Relaxed crystal structures

MoO3·2H2O (P21), relaxed in r2SCAN+rVV10:
{"group": "P2_1", "cell": {"a": 5.37, "b": 5.196, "c": 6.65, "beta": 95.92}, "sites": [["Mo", "2a", 0.2493, -0.038, 0.0473], ["O", "2a", 0.3006, 0.0844, 0.2854], ["O", "2a", 0.7856, 0.4083, 0.2885], ["O", "2a", 0.0322, 0.2725, -0.0648], ["O", "2a", 0.5273, 0.2124, -0.0448], ["O", "2a", 0.8092, -0.0581, 0.4443], ["H", "2a", 0.7259, 0.2435, 0.3378], ["H", "2a", 0.9415, 0.4388, 0.3792], ["H", "2a", 0.8487, -0.1375, 0.3186], ["H", "2a", 0.7076, -0.1843, 0.5071]]}

MoO3·2H2O (P1), relaxed in r2SCAN+rVV10:
{"group": "P1", "cell": {"a": 3.712, "b": 3.996, "c": 7.367, "alpha": 82.92, "beta": 78.55, "gamma": 90.25}, "sites": [["Mo", "1a", 0.028, 0.035, 0.043], ["O", "1a", 0.529, 0.1173, -0.0031], ["O", "1a", 0.0178, 0.6079, 0.0273], ["O", "1a", -0.0866, 0.0458, 0.282], ["O", "1a", 0.124, 0.1882, 0.7419], ["O", "1a", 0.7089, 0.4805, 0.5234], ["H", "1a", 0.3542, 0.3086, 0.6741], ["H", "1a", -0.0635, 0.306, 0.6817], ["H", "1a", 0.763, 0.7109, 0.4614], ["H", "1a", 0.7807, 0.3364, 0.4235]]}

MoO3·2H2O (Cm), relaxed in r2SCAN:
{"group": "Cm", "cell": {"a": 14.937, "b": 3.697, "c": 4.045, "beta": 99.12}, "sites": [["Mo", "2a", 0, 0, 0], ["O", "2a", 0.0068, 0, 0.5796], ["O", "2a", 0.1471, 0, 0.1679], ["O", "2a", 0.523, 0, 0.0888], ["O", "2a", 0.7633, 0, 0.4204], ["O", "2a", 0.8839, 0, 0.9979], ["H", "2a", 0.7972, 0, 0.6479], ["H", "2a", 0.8101, 0, 0.2744], ["H", "4b", 0.1821, 0.2084, 0.2706]]}

KVO3·H2O (P1), relaxed in r2SCAN+rVV10:
{"group": "P1", "cell": {"a": 3.781, "b": 5.482, "c": 5.217, "alpha": 103.36, "beta": 67.7, "gamma": 90.77}, "sites": [["V", "1a", 0.03, 0, 0], ["O", "1a", 0.4891, 0.0484, 0.9623], ["O", "1a", -0.0115, 0.7018, 1.0002], ["O", "1a", 0.7931, 0.1902, 0.3442], ["O", "1a", 0.1668, 0.0522, 0.6132], ["H", "1a", 0.4356, 0.1113, 0.5045], ["H", "1a", -0.0191, 0.1088, 0.5383], ["K", "1a", 0.3187, 0.545, 0.3223]]}

NaVO3·H2O (P1), relaxed in r2SCAN+rVV10:
{"group": "P1", "cell": {"a": 3.723, "b": 3.934, "c": 5.825, "alpha": 85.23, "beta": 70.99, "gamma": 90.94}, "sites": [["V", "1a", 0.03, 0, 0], ["O", "1a", 0.4973, 0.0739, 0.9685], ["O", "1a", 0.0062, 0.584, 0.9769], ["O", "1a", 0.8179, 0.0097, 0.3132], ["O", "1a", 0.1706, 0.1358, 0.6195], ["H", "1a", 0.4242, 0.0533, 0.5244], ["H", "1a", -0.0081, 0.0558, 0.5383], ["Na", "1a", 0.3851, 0.5119, 0.2556]]}

MoO3·2H2O (C2/m), relaxed in r2SCAN+rVV10:
{"group": "C2/m", "cell": {"a": 15.482, "b": 3.702, "c": 8.419, "beta": 119.93}, "sites": [["Mo", "4i", 0.2105, 0, 0.3038], ["O", "4i", 0.0789, 0, 0.7321], ["O", "4i", 0.0875, 0, 0.2395], ["O", "4i", 0.2097, 0, 0.1013], ["O", "4i", 0.2574, 0, 0.6127], ["O", "4i", 0.3804, 0, 0.4437], ["H", "4i", 0.0155, 0, 0.7317], ["H", "4i", 0.1307, 0, 0.8614], ["H", "8j", 0.1007, 0.296, 0.6088]]}

MoO3·2H2O (P21), relaxed in r2SCAN+rVV10:
{"group": "P2_1", "cell": {"a": 3.711, "b": 14.508, "c": 3.991, "beta": 89.87}, "sites": [["Mo", "2a", 0.1843, 0.0215, 0.0681], ["O", "2a", 0.7011, -0.0012, 0.14], ["O", "2a", 0.2001, 0.0137, 0.6369], ["O", "2a", 0.2036, 0.1397, 0.1306], ["O", "2a", 0.205, -0.1272, 0.1497], ["O", "2a", 0.7077, -0.2397, 0.3631], ["H", "2a", 0.4152, -0.1594, 0.2443], ["H", "2a", -0.0005, -0.1619, 0.2467], ["H", "2a", 0.7359, -0.275, 0.5707], ["H", "2a", 0.7292, -0.2861, 0.1842]]}
